Relaxed point defects in SiP2 (Pbam)

Each is one defect in a periodic cell, named by the atoms that it adds and removes. Nearby atoms may have rearranged, and its site needn't be the most stable one. Unless it was free, the lattice is the bulk crystal's, which may come from another functional.

One interstitial H atom (HP48Si24, charge +1), relaxed in r2SCAN+rVV10:
73
Lattice="-9.9173 0 0 0 0 -10.3174 0 -14.5346 0" pbc="T T T"
P -7.179 -13.464 -10.299
Si -9.14 -12.278 -10.298
P -3.316 -11.535 -10.297
P -8.217 -10.237 -10.295
Si -4.064 -9.414 -10.296
P -2.279 -8.012 -10.297
H -7.209 -0.352 -10.315
P -0.478 -12.847 -8.561
Si -1.937 -11.109 -8.571
Si -6.844 -10.627 -8.551
P -5.399 -8.904 -8.573
P -1.137 -8.921 -8.575
P -8.854 -5.62 -8.619
P -4.571 -5.586 -8.614
Si -3.108 -3.864 -8.62
Si -8.088 -3.42 -8.611
P -9.535 -1.683 -8.621
P -3.888 -1.661 -8.624
P -6.017 -12.835 -8.493
Si -9.032 -12.318 -6.855
P -8.245 -10.216 -6.856
P -2.274 -8.01 -6.857
P -7.692 -6.5 -6.895
Si -5.915 -5.083 -6.897
P -1.723 -4.285 -6.9
P -6.698 -2.977 -6.9
Si -0.959 -2.172 -6.896
P -2.742 -0.764 -6.898
P -7.267 -13.759 -6.849
P -3.31 -11.534 -6.85
Si -4.061 -9.413 -6.849
P -8.852 -5.612 -5.182
P -4.57 -5.587 -5.178
Si -3.107 -3.862 -5.182
Si -8.079 -3.408 -5.181
P -9.53 -1.672 -5.178
P -3.891 -1.66 -5.183
P -6.097 -12.863 -5.134
P -0.453 -12.839 -5.14
Si -1.916 -11.112 -5.135
Si -6.859 -10.644 -5.135
P -5.412 -8.908 -5.138
P -1.13 -8.918 -5.135
P -7.691 -6.5 -3.462
Si -5.914 -5.083 -3.463
P -1.724 -4.285 -3.461
P -6.698 -2.976 -3.459
Si -0.96 -2.173 -3.464
P -2.742 -0.764 -3.459
P -7.266 -13.757 -3.428
Si -9.032 -12.318 -3.421
P -3.309 -11.531 -3.424
P -8.249 -10.214 -3.42
Si -4.06 -9.41 -3.424
P -2.272 -8.01 -3.42
P -6.018 -12.827 -1.775
Si -8.088 -3.419 -1.752
P -0.479 -12.847 -1.72
Si -1.936 -11.108 -1.7
Si -6.846 -10.622 -1.72
P -5.4 -8.899 -1.703
P -1.136 -8.921 -1.693
P -8.853 -5.62 -1.747
P -4.571 -5.586 -1.742
Si -3.108 -3.864 -1.744
P -9.536 -1.684 -1.736
P -3.888 -1.66 -1.741
P -7.688 -6.491 -0.02
Si -5.904 -5.084 -0.021
P -1.73 -4.297 -0.022
P -6.718 -2.986 -0.021
Si -0.961 -2.19 -0.021
P -2.732 -0.77 -0.02

One interstitial H atom (HP48Si24, charge -1), relaxed in r2SCAN+rVV10:
73
Lattice="-9.9173 0 0 0 0 -10.3174 0 -14.5346 0" pbc="T T T"
H -5.91 -11.093 -10.274
Si -4.038 -9.445 -10.314
Si -6.77 -10.74 -8.821
P -6.112 -12.937 -8.574
P -0.433 -12.874 -8.583
Si -1.858 -11.125 -8.592
P -5.384 -8.94 -8.605
P -1.094 -8.92 -8.575
P -8.813 -5.616 -8.6
P -4.545 -5.594 -8.599
Si -3.086 -3.87 -8.602
Si -8.047 -3.412 -8.6
P -9.508 -1.689 -8.596
P -3.853 -1.668 -8.602
P -8.163 -10.267 -6.963
P -7.252 -13.806 -6.851
Si -8.985 -12.331 -6.888
P -3.257 -11.558 -6.884
Si -4.068 -9.464 -6.884
P -2.292 -8.047 -6.873
P -7.66 -6.513 -6.878
Si -5.888 -5.091 -6.881
P -1.706 -4.304 -6.88
P -6.664 -2.981 -6.88
Si -0.931 -2.196 -6.878
P -2.704 -0.775 -6.874
P -6.089 -12.887 -5.158
P -0.412 -12.839 -5.168
Si -1.881 -11.13 -5.157
Si -6.886 -10.683 -5.174
P -5.401 -8.975 -5.158
P -8.81 -5.615 -5.162
P -4.55 -5.601 -5.159
Si -3.088 -3.878 -5.162
Si -8.046 -3.411 -5.162
P -9.509 -1.691 -5.158
P -3.857 -1.676 -5.163
P -1.124 -8.92 -5.15
P -7.246 -13.782 -3.454
Si -8.993 -12.336 -3.442
P -3.254 -11.562 -3.43
P -8.194 -10.255 -3.41
Si -4.076 -9.472 -3.43
P -2.298 -8.049 -3.436
P -7.659 -6.513 -3.439
Si -5.888 -5.09 -3.441
P -1.708 -4.307 -3.44
P -6.664 -2.981 -3.441
Si -0.931 -2.199 -3.442
P -2.704 -0.777 -3.442
P -6.12 -12.887 -1.716
P -0.434 -12.875 -1.743
Si -1.854 -11.124 -1.722
P -5.399 -8.949 -1.708
P -1.089 -8.916 -1.736
P -8.811 -5.616 -1.724
P -4.547 -5.597 -1.719
Si -3.087 -3.872 -1.722
Si -8.046 -3.412 -1.723
P -9.509 -1.69 -1.722
P -3.854 -1.669 -1.723
Si -6.838 -10.704 -1.566
P -7.268 -13.782 -0.004
Si -9.036 -12.361 -0.002
P -3.227 -11.546 -0.001
P -8.409 -10.221 -0.004
P -2.245 -8.051 -0.002
P -7.661 -6.511 0.001
Si -5.887 -5.091 -0.001
P -1.704 -4.302 -0.001
P -6.666 -2.982 -0.002
Si -0.929 -2.193 -0.002
P -2.701 -0.771 0

One interstitial H atom (HP48Si24, atomic moments summing to 0.5 μB), loosely relaxed in r2SCAN+rVV10:
73
Lattice="-9.9173 0 0 0 0 -10.3174 0 -14.5346 0" pbc="T T T"
P -7.18 -13.798 -10.279
Si -8.952 -12.376 -10.274
P -3.206 -11.588 -10.275
P -8.155 -10.276 -10.269
Si -3.98 -9.484 -10.274
P -2.219 -8.052 -10.271
P -7.636 -6.468 -10.234
H -7.02 -7.506 -9.41
P -0.373 -12.874 -8.554
P -1.062 -8.944 -8.55
P -8.861 -5.6 -8.583
P -4.55 -5.532 -8.623
Si -3.096 -3.81 -8.631
Si -8.088 -3.387 -8.64
P -9.534 -1.657 -8.63
P -3.882 -1.613 -8.638
P -6.02 -12.924 -8.549
Si -1.83 -11.149 -8.55
Si -6.779 -10.724 -8.545
P -5.305 -9.013 -8.54
P -7.683 -6.446 -6.893
Si -5.909 -5.034 -6.916
P -1.735 -4.241 -6.9
P -6.695 -2.931 -6.935
Si -0.957 -2.138 -6.906
P -2.733 -0.718 -6.913
P -7.181 -13.8 -6.831
Si -8.95 -12.375 -6.831
P -3.203 -11.589 -6.826
P -8.161 -10.272 -6.834
Si -3.974 -9.485 -6.813
P -2.214 -8.053 -6.832
P -8.839 -5.549 -5.216
P -4.58 -5.542 -5.189
Si -3.137 -3.805 -5.198
Si -8.064 -3.352 -5.202
P -9.532 -1.634 -5.188
P -3.903 -1.601 -5.206
P -6.018 -12.908 -5.113
P -0.374 -12.872 -5.111
Si -1.828 -11.145 -5.106
Si -6.782 -10.702 -5.11
P -5.332 -8.966 -5.113
P -1.058 -8.94 -5.107
P -7.733 -6.414 -3.495
Si -5.929 -5.029 -3.476
P -1.754 -4.241 -3.482
P -6.673 -2.912 -3.489
Si -0.966 -2.134 -3.475
P -2.746 -0.723 -3.474
P -7.174 -13.795 -3.397
Si -8.945 -12.373 -3.394
P -3.217 -11.57 -3.391
P -8.163 -10.268 -3.393
Si -3.99 -9.46 -3.39
P -2.214 -8.044 -3.393
P -9.029 -5.453 -1.985
P -4.581 -5.547 -1.759
Si -3.124 -3.817 -1.758
Si -8.11 -3.376 -1.826
P -9.537 -1.623 -1.762
P -3.894 -1.612 -1.752
P -6.016 -12.911 -1.672
P -0.375 -12.869 -1.68
Si -1.829 -11.143 -1.674
Si -6.781 -10.706 -1.674
P -5.333 -8.968 -1.666
P -1.06 -8.938 -1.67
P -6.741 -2.969 -0.067
Si -5.886 -5.035 -0.022
P -1.731 -4.246 -0.041
Si -0.954 -2.14 -0.043
P -2.728 -0.724 -0.035
